Relaxed structures: amorphous Co63Fe24Y7Ta6

A learned potential made each cell by melting and quenching, and DFT then relaxed it at 0 K.

A cell of the glass, with its volume free (63 Co, 24 Fe, 6 Ta and 7 Y atoms), relaxed in r2SCAN:
100
Lattice="10.8834 0 0 0 10.8834 0 0 0 10.8834" pbc="T T T"
Ta 5.778 2.478 0.089
Co 5.579 8.921 0.131
Co 2.013 4.563 0.152
Co 2.253 10.692 0.445
Co 8.819 5.439 0.58
Co 2.732 8.402 0.815
Co 8.335 1.079 1.044
Co 4.286 4.234 1.032
Fe 0.116 8.914 1.088
Ta 8.087 9.324 1.144
Fe 0.194 3.272 1.155
Co 0.21 6.043 1.186
Co 8.2 3.394 1.377
Co 6.177 0.152 1.47
Co 4.938 6.97 1.647
Co 2.673 6.168 1.678
Fe 7.244 6.984 1.677
Co 10.31 0.151 1.828
Co 4.126 1.572 1.845
Co 1.418 1.369 2.051
Fe 4.022 10.039 2.064
Co 9.521 7.26 2.202
Co 2.601 3.429 2.387
Ta 6.335 4.684 2.46
Co 6.719 2.116 2.624
Co 9.609 4.748 2.727
Co 1.724 9.94 2.686
Co 1.136 7.573 2.761
Co 9.681 2.251 2.928
Co 6.023 9.148 2.921
Fe 1.106 5.046 3.207
Co 3.508 7.952 3.245
Fe 3.96 5.403 3.486
Co 10.246 9.125 3.533
Co 4.668 2.974 3.731
Fe 5.329 0.596 3.798
Co 8.009 8.159 3.793
Y 8.239 0.156 3.925
Fe 5.85 7.032 3.9
Co 2.887 1.194 4.005
Fe 0.886 2.653 3.987
Co 0.266 0.392 4.139
Co 8.102 5.886 4.091
Co 7.918 3.523 4.186
Co 10.467 6.718 4.316
Fe 3.865 9.884 4.589
Co 2.183 6.484 4.791
Co 2.76 3.973 4.866
Co 10.386 4.256 4.91
Co 5.734 4.736 5.049
Ta 1.632 8.9 4.979
Co 6.384 2.109 5.335
Fe 4.186 7.585 5.685
Co 1.85 0.288 5.949
Co 8.903 8.389 5.872
Co 6.495 6.657 6.119
Y 6.39 9.553 6.081
Co 10.302 10.222 6.077
Y 9.325 2.149 6.24
Fe 4.219 0.781 6.348
Co 4.583 3.062 6.433
Co 0.93 5.398 6.378
Ta 9.038 5.79 6.404
Fe 0.112 7.627 6.404
Ta 3.626 5.352 6.832
Y 1.742 2.683 6.996
Co 3.549 9.462 7.015
Fe 1.225 9.535 7.536
Fe 6.588 1.276 7.579
Fe 2.334 7.397 7.683
Co 8.478 10.796 7.786
Y 6.476 4.254 7.939
Co 10.299 4.261 7.883
Co 7.858 7.428 7.871
Co 5.426 7.856 7.999
Co 9.792 8.892 8.176
Co 10.862 0.481 8.312
Co 10.791 6.72 8.489
Co 5.179 10.224 8.564
Co 4.581 1.661 8.699
Co 1.772 5.123 8.655
Fe 2.496 0.415 8.815
Fe 3.649 3.724 9.081
Fe 8.664 5.57 9.133
Co 7.45 9.161 9.28
Co 3.22 9.061 9.411
Y 8.943 2.509 9.638
Co 0.95 2.904 9.564
Fe 0.813 9.293 9.778
Fe 6.891 0.334 10.003
Y 4.212 6.385 9.955
Co 10.749 4.937 10.124
Fe 9.431 10.381 10.128
Co 7.02 7.096 10.187
Co 1.386 7.017 10.316
Fe 9.536 7.631 10.359
Co 4.408 0.129 10.612
Co 0.403 0.96 10.626
Co 6.588 4.854 10.842
Fe 2.808 2.221 10.872

A cell of the glass, with its volume free (63 Co, 24 Fe, 6 Ta and 7 Y atoms), relaxed in r2SCAN:
100
Lattice="10.8761 0 0 0 10.8761 0 0 0 10.8761" pbc="T T T"
Ta 2.534 7.056 0.08
Fe 7.509 3.172 0.526
Co 5.139 6.618 0.571
Co 2.837 9.784 0.617
Co 10.228 8.18 0.675
Ta 10.452 3.457 0.77
Co 1.797 4.673 0.871
Co 7.041 5.375 1.066
Y 0.51 0.196 1.487
Co 5.737 1.692 1.533
Co 8.675 9.695 1.514
Fe 10.827 6.135 1.58
Co 8.643 1.488 1.774
Co 4.884 10.312 1.815
Y 4.379 4.294 1.898
Fe 6.463 8.615 1.904
Co 3.376 1.308 1.966
Co 8.569 7.107 2.03
Co 1.393 8.375 2.118
Co 4.087 7.893 2.199
Co 1.813 2.901 2.465
Co 8.817 4.554 2.466
Fe 2.254 6.292 2.595
Co 6.946 10.787 2.74
Co 2.933 10.015 2.989
Co 10.126 8.473 3.063
Co 10.392 2.238 3.151
Co 0.381 4.566 3.281
Ta 6.56 6.315 3.301
Co 9.237 10.787 3.604
Y 7.058 2.693 3.716
Fe 7.838 8.641 3.989
Fe 4.773 0.52 4.071
Fe 1.995 0.96 4.06
Fe 3.76 2.712 4.231
Fe 9.471 6.154 4.163
Fe 5.224 8.894 4.228
Co 2.507 4.726 4.279
Fe 4.078 6.432 4.345
Co 2.712 8.202 4.334
Co 0.767 7.003 4.353
Fe 0.579 9.921 4.486
Co 9.656 3.678 4.794
Co 5.098 4.453 5.043
Co 7.63 4.884 5.006
Fe 7.131 0.145 5.056
Fe 1.241 2.803 5.243
Fe 10.047 1.346 5.301
Co 9.773 8.461 5.457
Co 3.014 10.17 5.451
Co 5.94 6.773 5.684
Co 0.554 4.953 5.756
Co 3.392 1.505 6.21
Co 5.68 2.192 6.232
Co 2.353 6.396 6.212
Fe 8.202 6.862 6.221
Co 1.441 8.612 6.3
Fe 6.794 8.963 6.34
Co 9.041 10.41 6.293
Co 3.035 3.99 6.376
Co 5.054 10.588 6.399
Co 8.173 2.481 6.524
Co 0.944 0.417 6.587
Fe 4.177 8.066 6.654
Co 9.338 4.816 6.767
Fe 10.68 6.923 6.911
Co 10.621 2.827 7.114
Ta 6.604 4.537 7.179
Fe 7.108 0.41 7.531
Co 4.245 5.692 7.525
Co 1.979 2.129 7.886
Co 8.601 8.588 7.9
Co 10.834 9.405 7.871
Fe 6.417 7.057 7.971
Co 9.494 0.858 8.17
Co 4.23 3.366 8.251
Co 4.834 1.117 8.408
Co 1.974 7.494 8.393
Y 2.94 10.072 8.439
Co 8.606 6.049 8.53
Co 5.72 9.318 8.488
Co 6.705 2.533 8.67
Y 1.081 4.921 8.713
Ta 8.889 3.475 9.01
Co 4.428 7.306 9.175
Fe 10.365 7.429 9.329
Co 0.693 0.287 9.436
Co 0.233 2.449 9.471
Fe 6.124 5.023 9.732
Co 9.639 9.834 9.931
Co 3.713 4.939 9.985
Co 1.052 8.977 10.237
Fe 5.188 2.761 10.384
Y 7.525 7.797 10.384
Y 6.973 0.225 10.466
Ta 2.509 2.545 10.504
Co 9.478 1.201 10.585
Co 4.189 0.639 10.676
Co 4.837 8.908 10.771
Co 9.1 5.466 10.853

A cell of the glass, with its volume free (63 Co, 24 Fe, 6 Ta and 7 Y atoms), relaxed in r2SCAN:
100
Lattice="10.8678 0 0 0 10.8678 0 0 0 10.8678" pbc="T T T"
Fe 3.951 7.061 0.081
Co 10.017 8.776 0.081
Co 8.041 7.345 0.213
Co 4.384 4.437 0.264
Co 1.395 0.113 0.455
Co 6.948 3.385 0.707
Fe 8.604 5.126 0.757
Fe 8.049 0.933 1.132
Fe 5.283 1.74 1.061
Co 10.781 4.178 1.068
Co 6.065 8.519 1.06
Co 10.761 1.757 1.307
Co 3.562 0.006 1.579
Y 2.522 2.751 1.606
Ta 5.843 6.001 1.553
Fe 10.153 10.377 1.619
Y 1.629 8.355 1.73
Co 9.939 7.263 1.959
Co 8.268 9.004 2.037
Fe 3.329 5.612 2.116
Co 9.014 3.048 2.331
Fe 5.949 10.496 2.27
Co 5.064 3.676 2.491
Fe 4.267 8.07 2.547
Co 1.056 5.436 2.647
Co 7.751 6.772 2.669
Co 7.239 4.443 2.927
Co 1.328 0.296 3.019
Fe 7.038 1.862 3.098
Co 9.547 5.298 3.221
Co 9.741 1.023 3.345
Co 4.426 1.614 3.595
Co 3.882 10.173 3.711
Co 7.968 10.473 3.712
Fe 10.295 9.429 3.841
Co 2.611 6.754 3.991
Fe 4.962 5.866 4.104
Co 0.315 7.208 4.109
Ta 6.371 8.373 4.082
Y 0.473 3.04 4.264
Co 3.509 3.926 4.443
Co 8.87 7.702 4.4
Co 6.062 3.292 4.628
Co 1.868 9.231 4.578
Co 8.499 3.743 4.8
Fe 5.99 0.255 4.936
Fe 7.334 5.742 5.029
Co 2.566 1.16 5.116
Co 4.033 8.174 5.139
Co 0.336 0.137 5.225
Fe 1.243 5.358 5.469
Co 9.809 5.782 5.504
Y 8.732 1.317 5.945
Co 8.21 9.513 5.976
Fe 4.65 1.999 6.124
Co 3.381 5.99 6.148
Co 3.977 10.367 6.099
Co 10.397 8.568 6.248
Fe 1.633 7.558 6.296
Fe 5.072 4.466 6.358
Co 5.575 6.885 6.412
Co 6.001 9.257 6.548
Co 6.848 2.968 6.846
Fe 8.081 7.269 6.8
Co 1.762 10.064 6.84
Ta 2.544 3.525 6.896
Co 10.85 3.818 7.017
Co 0.762 1.557 7.06
Fe 8.655 4.485 7.135
Co 3.681 8.061 7.495
Co 10.335 6.489 7.621
Co 10.32 10.476 7.642
Fe 5.668 0.372 7.842
Co 3.076 1.249 7.762
Co 6.613 5.401 7.802
Co 1.531 5.582 8.098
Fe 7.972 10.421 8.203
Co 9.493 2.178 8.405
Ta 4.007 5.749 8.637
Co 3.743 10.043 8.651
Co 9.177 8.455 8.791
Co 1.439 0.105 9.015
Y 5.255 2.828 9.079
Co 8.458 6.189 9.108
Y 6.13 8.183 9.054
Y 1.346 8.308 9.161
Co 7.852 3.808 9.286
Fe 10.195 4.531 9.287
Co 2.793 3.613 9.391
Co 7.543 1.347 9.63
Ta 0.833 2.378 9.619
Fe 9.929 0.198 9.953
Fe 6.326 5.445 10.069
Co 3.382 1.005 10.23
Co 5.716 10.797 10.404
Co 10.415 6.556 10.479
Ta 1.852 5.402 10.731
Co 7.89 9.839 10.713
Co 9.227 2.734 10.757
Co 3.872 9.337 10.82

A cell of the glass, with its volume free (63 Co, 24 Fe, 6 Ta and 7 Y atoms), relaxed in r2SCAN:
100
Lattice="10.8835 0 0 0 10.8835 0 0 0 10.8835" pbc="T T T"
Co 6.143 2.738 0.031
Fe 1.758 10.345 0.157
Ta 3.763 1.23 0.359
Co 7.23 9.589 0.441
Co 3.539 3.75 0.598
Co 2.707 8.074 0.585
Co 9.453 7.791 0.686
Ta 8.168 1.065 0.812
Co 1.379 1.788 0.898
Co 9.996 2.94 0.907
Fe 1.234 4.117 1.038
Co 5.155 8.118 1.146
Co 5.771 0.307 1.312
Y 5.87 5.313 1.332
Co 8.673 5.616 1.37
Fe 0.77 6.498 1.523
Co 10.651 0.386 1.633
Co 3.148 6.047 1.688
Fe 0.383 8.935 1.821
Co 7.371 7.744 2.037
Fe 3.609 9.858 1.959
Fe 5.199 2.608 2.207
Co 7.998 3.404 2.202
Co 8.761 9.795 2.505
Fe 2.793 2.51 2.679
Co 10.22 4.764 2.81
Co 9.519 7.241 2.951
Fe 2.31 8.055 2.98
Co 6.121 9.621 2.961
Co 0.402 2.669 3.079
Co 9.342 1.407 3.172
Co 1.811 4.743 3.242
Co 4.069 4.39 3.35
Co 5.038 7.182 3.272
Co 4.305 0.663 3.51
Ta 6.886 1.198 3.538
Co 7.721 5.621 3.508
Y 1.47 0.001 3.923
Co 6.467 3.712 3.897
Co 0.613 6.615 4.066
Co 10.372 8.98 4.127
Fe 8.933 3.324 4.508
Co 3.057 6.43 4.453
Ta 4.197 9.139 4.631
Y 7.348 8.125 4.94
Co 2.204 2.44 5.001
Fe 4.668 2.563 5.014
Co 0.375 4.181 4.957
Co 9.459 5.877 4.982
Ta 5.427 5.49 5.125
Ta 8.933 0.147 5.272
Co 1.66 8.264 5.355
Co 10.718 1.837 5.537
Co 6.155 10.844 5.486
Fe 2.872 4.511 5.804
Co 6.941 2.417 5.893
Co 3.724 0.484 5.967
Co 7.649 4.699 6.08
Co 10.22 7.764 6.17
Co 1.108 6.014 6.375
Co 0.066 9.932 6.467
Co 9.98 4.864 6.921
Co 2.62 9.648 6.905
Fe 1.473 0.873 7.002
Co 9.007 2.735 7.06
Co 4.944 4.037 7.142
Y 3.786 6.977 7.134
Fe 0.862 3.342 7.161
Co 8.355 6.953 7.204
Co 8.377 9.492 7.155
Fe 3.152 2.558 7.267
Co 5.262 1.466 7.391
Co 7.515 0.811 7.491
Co 6.343 5.967 7.56
Co 9.952 0.716 7.82
Fe 1.143 7.965 7.753
Y 5.627 9.429 7.845
Co 6.726 3.123 8.334
Fe 10.292 6.441 8.532
Co 8.35 4.756 8.553
Co 9.932 8.823 8.61
Co 3.403 0.398 8.717
Co 0.941 10.263 8.864
Co 10.436 3.564 9.189
Fe 2.874 8.795 9.244
Fe 4.367 2.849 9.295
Co 8.504 2.102 9.398
Fe 1.824 2.184 9.419
Co 5.516 4.94 9.449
Y 2.168 5.315 9.371
Co 8.189 10.447 9.363
Fe 6.076 0.771 9.674
Y 7.483 7.243 9.837
Fe 10.604 1.183 10.102
Co 4.512 7.017 10.082
Fe 0.63 7.944 10.264
Co 4.601 9.779 10.506
Fe 10.276 5.375 10.644
Co 8.049 4.046 10.677
Fe 9.909 9.882 10.799
